Relaxed structures from a DFT study of these cases:
- a single Ru adatom on hydroxylated α-Al2O3(0001), with 15.3 bridging OH per nm²
- a 2-atom Ru cluster on hydroxylated α-Al2O3(0001), with 15.3 bridging OH per nm²
- a 3-atom Ru cluster on hydroxylated α-Al2O3(0001), with 15.3 bridging OH per nm²
- a 4-atom Ru cluster on hydroxylated α-Al2O3(0001), with 15.3 bridging OH per nm²
- a 5-atom Ru cluster on hydroxylated α-Al2O3(0001), with 15.3 bridging OH per nm²
- a 6-atom Ru cluster on hydroxylated α-Al2O3(0001), with 15.3 bridging OH per nm²

They can include metastable forms and reference structures, such as a clean host or a free molecule. Learned potentials proposed many of the starting structures, and made any amorphous part.

A slab (Al49H21O84Ru6, net moment 4 μB), relaxed in rev-vdW-DF2 with the first 35 atoms held:
160
Lattice="12.5758 0 0 -6.2879 10.891 0 0 0 26" pbc="T T F"
Al 0.001 0 2
Al 8.085 1.556 2
Al 3.594 3.112 2
Al -0.897 4.668 2
Al 7.187 6.224 2
Al 2.696 7.78 2
Al -1.796 9.336 2
O 11.002 0.59 2.137
O 1.299 1.069 2.137
O 3.871 1.453 2.137
O 6.511 2.146 2.137
O 9.383 2.625 2.137
O -0.621 3.009 2.137
O 2.019 3.702 2.137
O 4.892 4.181 2.137
O 7.464 4.565 2.137
O -2.472 5.258 2.137
O 0.401 5.737 2.137
O 2.972 6.121 2.137
O 5.612 6.814 2.137
O -4.091 7.293 2.137
O -1.519 7.677 2.137
O 1.121 8.369 2.137
O 3.994 8.848 2.137
O 6.565 9.233 2.137
O -3.37 9.925 2.137
O -0.498 10.404 2.137
O 2.074 10.788 2.137
Al 5.39 1.038 3.002
Al 0.899 2.594 3.002
Al 8.984 4.149 3.002
Al 4.492 5.705 3.002
Al 0.001 7.261 3.002
Al -4.49 8.817 3.002
Al 3.594 10.373 3.002
Al 2.696 0.519 3.303
Al 10.781 2.074 3.303
Al 6.288 3.628 3.297
Al 1.796 5.188 3.301
Al -2.691 6.744 3.298
Al 5.388 8.301 3.3
Al 0.898 9.854 3.303
O 4.274 0.062 4.301
O 6.789 0.557 4.301
O 9.6 0.936 4.303
O -0.218 1.622 4.304
O 2.296 2.112 4.3
O 5.109 2.486 4.295
O 7.868 3.175 4.301
O 10.382 3.667 4.301
O 0.618 4.044 4.302
O 3.371 4.735 4.293
O 5.889 5.227 4.29
O 8.704 5.603 4.29
O -1.114 6.288 4.3
O 1.399 6.78 4.297
O 4.206 7.158 4.299
O 6.971 7.85 4.293
O -3.092 8.336 4.298
O -0.281 8.712 4.298
O 2.476 9.404 4.301
O 4.994 9.893 4.302
O -4.775 10.269 4.305
Al 7.187 6.225 5.145
Al -0.002 0.002 5.19
Al 8.087 1.551 5.187
Al 3.592 3.113 5.17
Al -0.892 4.667 5.182
Al 2.689 7.781 5.184
Al -1.791 9.329 5.184
Al 5.384 1.025 5.64
Al 8.99 4.146 5.633
Al 4.479 5.715 5.633
Al 0.004 7.258 5.646
Al -4.49 8.824 5.638
Al 3.587 10.377 5.646
Al 0.896 2.592 5.652
O 8.357 0.126 6.512
O 11.185 0.479 6.515
O 1.115 0.958 6.516
O 3.863 1.664 6.497
O 6.694 2.034 6.51
O 9.187 2.526 6.526
O -0.626 3.229 6.512
O 2.201 3.591 6.522
O 4.693 4.067 6.464
O 7.461 4.783 6.473
O -2.285 5.15 6.496
O 0.224 5.627 6.515
O 2.965 6.336 6.505
O 5.808 6.735 6.484
O 8.307 7.189 6.5
O -1.518 7.896 6.504
O 1.308 8.254 6.51
O 3.804 8.741 6.498
O 6.568 9.445 6.522
O -3.184 9.809 6.509
O -0.677 10.293 6.509
Al 6.261 3.619 7.381
Al -2.675 6.74 7.438
Al 5.368 8.316 7.43
Al 2.699 0.502 7.453
Al 10.779 2.071 7.459
Al 1.802 5.182 7.469
Al 0.908 9.847 7.452
Al 7.197 6.237 7.7
Al 12.559 0.024 7.799
Al 8.048 1.585 7.8
Al 3.576 3.089 7.762
Al -0.918 4.686 7.776
Al 2.689 7.785 7.788
Al -1.811 9.351 7.786
O 5.985 5.124 8.524
O 9.59 1.107 8.648
O 5.127 2.657 8.613
H 8.482 3.733 8.649
O 3.248 4.654 8.628
H 5.051 5.46 8.571
O 8.703 5.735 8.6
O 4.258 7.314 8.605
O -0.27 8.859 8.633
O 5.124 9.776 8.649
O -4.765 10.402 8.639
O 6.918 0.453 8.674
H 4.833 0.609 8.74
O -0.428 1.545 8.702
O 2.441 1.983 8.681
O 7.662 3.179 8.713
O 10.495 3.571 8.651
O 0.612 4.206 8.662
O -1.32 6.211 8.684
O 1.554 6.664 8.686
H -0.57 6.846 8.721
O 6.832 7.751 8.746
O -2.969 8.218 8.655
H 7.591 8.396 8.718
O 2.28 9.317 8.685
H 3.041 9.938 8.723
O -2.212 10.873 8.691
H 0.326 2.176 8.754
H 7.259 0.198 9.547
H 2.832 1.714 9.529
H 5.237 2.997 9.535
H -1.789 3.348 9.549
H 8.862 5.93 9.545
H -2.663 7.954 9.538
H 9.767 1.327 9.574
H 0.687 4.511 9.579
H 3.235 4.667 9.606
H 1.867 6.51 9.593
H 4.4 7.395 9.58
H -0.106 9.092 9.557
H 5.325 9.525 9.566
H -4.595 10.648 9.56
Ru 6.78 4.687 10.527
Ru 6.615 6.948 10.819
Ru 5.062 4.369 12.117
Ru 4.889 6.601 12.373
Ru 7.31 4.434 12.837
Ru 7.167 6.656 13.082
